Relaxed structures: I4/m Ga2Te5(100) on P-1 Bi4O7(010)

1 cell of Ga2Te5(100) on 1 of Bi4O7(010), with [001] along [100]; the film is strained by −1.4% and −3.3% in the plane and +1.0% along its normal. The learned potential PET-MAD placed the film on the substrate, for up to three pairs of terminations. DFT then relaxed up to 6 Å on each side of the interface, with the rest of the substrate held and the rest of the film rigid, and the same atoms of each slab alone.

The interface (32 Bi, 12 Ga, 56 O and 30 Te atoms), relaxed in r2SCAN+rVV10:
130
Lattice="6.7242 0 0 -0.1477 7.7999 0 0 0 64" pbc="T T F"
Bi 3.318 3.517 6.986
Bi 0.043 1.35 7.368
O 1.371 3.044 7.632
O 1.212 7.69 7.838
O 4.365 2.098 8.063
O 3.961 5.085 8.12
O 6.417 1.307 9.512
O 3.711 7.494 9.728
O 6.413 5.804 9.849
Bi 1.255 7.458 9.99
Bi 0.862 3.662 10.066
Bi 4.394 5.551 10.123
Bi 4.397 1.654 10.162
O 2.402 1.987 10.521
O 2.353 5.226 10.495
O 5.035 3.587 10.699
O 4.736 1.331 12.2
O 4.569 5.9 12.199
O 0.738 3.416 12.266
O 0.77 0 12.521
Bi 1.917 5.627 13.219
Bi 5.538 3.609 13.256
Bi 1.896 1.75 13.41
Bi 5.37 7.532 13.447
O -0.06 5.359 14.145
O 6.675 1.955 14.361
O 2.714 4.071 14.499
O 2.714 7.226 14.486
O 2.367 1.754 15.977
O 4.976 3.381 16.089
O 5.026 0.18 16.268
Bi 6.131 5.583 16.513
Bi 6.482 1.825 16.607
Bi 2.944 3.704 16.56
Bi 2.87 7.604 16.56
O 0.863 7.227 16.852
O 0.912 4.027 17.031
O 3.521 5.653 17.143
O 3.175 0.181 18.634
O 3.174 3.337 18.621
O 5.938 5.452 18.759
O 5.948 2.048 18.975
Bi 3.992 5.657 19.71
Bi 0.371 7.675 19.673
Bi 3.972 1.78 19.901
Bi 0.35 3.798 19.864
O 5.119 7.407 20.599
O 5.129 4.003 20.815
O 1.316 1.474 20.94
O 1.168 6.119 20.953
O 0.821 3.803 22.431
O 3.43 5.429 22.543
O 3.48 2.229 22.722
Bi 1.472 1.852 23.014
Bi 1.398 5.752 23.014
Bi 4.585 7.631 22.967
Bi 4.936 3.873 23.061
O 6.189 1.475 23.306
O 6.09 6.075 23.485
O 1.975 7.701 23.597
O 1.629 2.229 25.088
O 1.628 5.385 25.075
O 4.392 7.5 25.213
O 4.402 4.096 25.429
Bi 5.697 1.924 26.127
Bi 2.446 7.705 26.164
Bi 5.529 5.846 26.318
Bi 2.426 3.828 26.355
O 3.715 1.653 27.063
O 3.606 6.047 27.302
O 6.464 0.333 27.38
O 6.528 3.518 27.378
O 6.039 5.844 28.84
O 1.923 7.427 29.016
O 2.004 4.188 29.059
Bi -0.069 7.779 29.404
Bi -0.043 3.883 29.45
Bi 3.441 5.796 29.486
Bi 3.117 2.012 29.58
O 4.658 3.61 29.685
O 0.614 1.927 29.893
O 4.769 0.331 30.037
O 0.419 4.4 31.412
O -0.108 7.291 31.487
O 3.291 1.872 31.763
O 2.842 6.54 31.837
Bi 4.466 0.262 32.194
Bi 0.987 5.946 32.635
Te 1.047 1.665 33.744
Te 4.426 4.293 33.863
Ga 6.113 2.829 35.331
Ga 2.662 2.916 35.298
Te 4.359 6.709 35.555
Te 0.996 4.479 36.685
Te 4.358 1.721 36.953
Te 1.066 0.455 37.787
Te 4.31 5.391 38.022
Te 1.006 3.082 39.336
Ga 2.621 6.988 39.333
Ga 5.974 6.989 39.356
Te 4.429 0.671 40.736
Te 0.952 5.677 40.875
Te 4.355 4.387 41.848
Te 1.026 1.608 42.003
Ga 2.686 3.089 43.404
Ga 6.057 3.088 43.382
Te 4.294 6.982 43.385
Te 0.993 4.571 44.784
Te 4.388 1.777 44.924
Te 1.067 0.487 45.897
Te 4.314 5.508 46.051
Te 1.006 3.082 47.433
Ga 2.621 6.988 47.43
Ga 5.974 6.989 47.453
Te 4.429 0.671 48.833
Te 0.952 5.677 48.972
Te 4.355 4.387 49.945
Te 1.026 1.608 50.1
Ga 2.686 3.089 51.502
Ga 6.057 3.088 51.479
Te 4.294 6.982 51.482
Te 0.994 4.655 52.854
Te 4.386 1.801 53.014
Te 1.066 0.552 53.889
Te 4.306 5.626 54.169
Te 0.974 3.247 55.247
Ga 2.66 7.208 55.569
Ga 5.929 7.208 55.578
Te 4.439 0.851 56.935
Te 0.935 5.765 56.936

The strained slab of I4/m Ga2Te5(100) alone (12 Ga and 30 Te atoms), relaxed in r2SCAN+rVV10:
42
Lattice="6.7242 0 0 -0.1477 7.7999 0 0 0 38.4" pbc="T T F"
Te 1.027 1.432 7.673
Te 4.379 4.327 7.664
Ga 2.654 2.876 9.044
Ga 6.117 2.882 9.029
Te 4.334 6.812 9.369
Te 1.011 4.452 10.445
Te 4.402 1.733 10.71
Te 1.079 0.461 11.584
Te 4.321 5.424 11.766
Te 1.017 3.083 13.122
Ga 2.632 6.988 13.119
Ga 5.985 6.99 13.142
Te 4.44 0.672 14.522
Te 0.963 5.677 14.661
Te 4.366 4.387 15.634
Te 1.037 1.608 15.789
Ga 2.697 3.09 17.191
Ga 6.068 3.088 17.168
Te 4.305 6.982 17.171
Te 1.004 4.572 18.57
Te 4.399 1.777 18.71
Te 1.078 0.487 19.682
Te 4.325 5.508 19.837
Te 1.017 3.083 21.219
Ga 2.632 6.988 21.216
Ga 5.985 6.99 21.239
Te 4.44 0.672 22.619
Te 0.963 5.677 22.758
Te 4.366 4.387 23.731
Te 1.037 1.608 23.886
Ga 2.697 3.09 25.288
Ga 6.068 3.088 25.265
Te 4.305 6.982 25.268
Te 1.005 4.656 26.64
Te 4.397 1.801 26.8
Te 1.077 0.553 27.675
Te 4.317 5.627 27.955
Te 0.985 3.248 29.033
Ga 2.671 7.209 29.355
Ga 5.94 7.208 29.364
Te 4.45 0.851 30.721
Te 0.946 5.765 30.722

The interface (32 Bi, 12 Ga, 56 O and 30 Te atoms), relaxed in r2SCAN+rVV10:
130
Lattice="6.7242 0 0 -0.1477 7.7999 0 0 0 64.8" pbc="T T F"
Bi 3.303 3.601 6.893
Bi 3.481 7.545 7.347
O 1.489 3.556 7.673
O 1.528 7.551 7.755
O 4.079 1.952 8.005
O 4.013 5.303 7.954
O 3.842 7.51 9.467
O 6.393 1.362 9.674
O 6.328 5.863 9.728
Bi 0.891 3.574 9.845
Bi 0.985 7.562 9.915
Bi 4.354 5.527 10.115
Bi 4.419 1.684 10.165
O 2.364 5.208 10.406
O 2.409 1.964 10.467
O 5.019 3.614 10.616
O 4.544 5.961 12.138
O 4.616 1.299 12.197
O 0.725 3.396 12.244
O 0.77 0 12.484
Bi 5.538 3.609 13.218
Bi 1.917 5.627 13.181
Bi 1.896 1.75 13.373
Bi 5.37 7.532 13.41
O -0.06 5.359 14.107
O 6.675 1.955 14.323
O 2.714 7.226 14.449
O 2.714 4.071 14.462
O 2.367 1.754 15.94
O 4.976 3.381 16.052
O 5.026 0.18 16.23
Bi 2.944 3.704 16.522
Bi 6.131 5.583 16.475
Bi 2.87 7.604 16.522
Bi 6.482 1.825 16.57
O 0.863 7.227 16.815
O 0.912 4.027 16.993
O 3.521 5.653 17.105
O 3.175 0.181 18.596
O 3.174 3.337 18.583
O 5.938 5.452 18.722
O 5.948 2.048 18.937
Bi 0.371 7.675 19.635
Bi 3.992 5.657 19.672
Bi 0.35 3.798 19.826
Bi 3.972 1.78 19.864
O 5.119 7.407 20.561
O 5.129 4.003 20.777
O 1.316 1.474 20.902
O 1.168 6.119 20.916
O 0.821 3.803 22.393
O 3.43 5.429 22.505
O 3.48 2.229 22.684
Bi 4.585 7.631 22.929
Bi 1.472 1.852 22.976
Bi 4.936 3.873 23.023
Bi 1.398 5.752 22.976
O 6.189 1.475 23.269
O 6.09 6.075 23.447
O 1.975 7.701 23.559
O 1.629 2.229 25.05
O 1.628 5.385 25.037
O 4.392 7.5 25.175
O 4.402 4.096 25.391
Bi 5.697 1.924 26.089
Bi 2.446 7.705 26.126
Bi 2.426 3.828 26.317
Bi 5.529 5.846 26.28
O 3.729 1.663 27.037
O 6.58 0.354 27.299
O 6.532 3.504 27.339
O 3.616 6.061 27.253
O 6.032 5.84 28.858
O 1.922 7.459 28.998
O 1.976 4.271 29.077
Bi -0.084 7.764 29.32
Bi -0.018 3.933 29.356
Bi 3.36 1.901 29.591
Bi 3.43 5.884 29.631
O 4.83 0.318 29.845
O 4.74 3.571 29.754
O 0.531 1.943 29.94
O 0.3 4.185 31.479
O 0.279 7.486 31.467
O 2.783 1.946 31.754
O 2.836 5.887 31.802
Bi 0.805 1.91 32.105
Bi 1.019 5.84 32.591
Te 4.899 3.558 34.788
Te 1.589 0.553 35.151
Ga 3.222 2.182 36.298
Ga 6.616 2.163 36.275
Te 4.859 6.046 36.525
Te 1.533 3.736 37.658
Te 4.93 0.972 37.937
Te 1.457 7.514 38.829
Te 4.847 4.689 38.96
Ga 3.158 6.231 40.35
Te 1.542 2.325 40.353
Ga 6.511 6.232 40.373
Te 4.817 7.714 41.752
Te 1.488 4.92 41.892
Te 4.891 3.63 42.864
Te 1.562 0.851 43.019
Ga 3.222 2.332 44.421
Ga 6.594 2.331 44.398
Te 4.831 6.225 44.401
Te 1.529 3.814 45.801
Te 4.924 1.02 45.94
Te 1.456 7.53 46.913
Te 4.85 4.751 47.068
Te 1.542 2.325 48.45
Ga 3.158 6.231 48.447
Ga 6.511 6.232 48.47
Te 4.817 7.714 49.849
Te 1.488 4.92 49.989
Te 4.891 3.63 50.962
Te 1.562 0.851 51.117
Ga 3.222 2.332 52.518
Ga 6.594 2.331 52.495
Te 4.831 6.225 52.498
Te 1.53 3.898 53.87
Te 4.922 1.044 54.031
Te 1.455 7.595 54.905
Te 4.842 4.869 55.185
Te 1.51 2.49 56.263
Ga 3.196 6.451 56.586
Ga 6.465 6.451 56.594
Te 4.975 0.093 57.952
Te 1.471 5.008 57.953
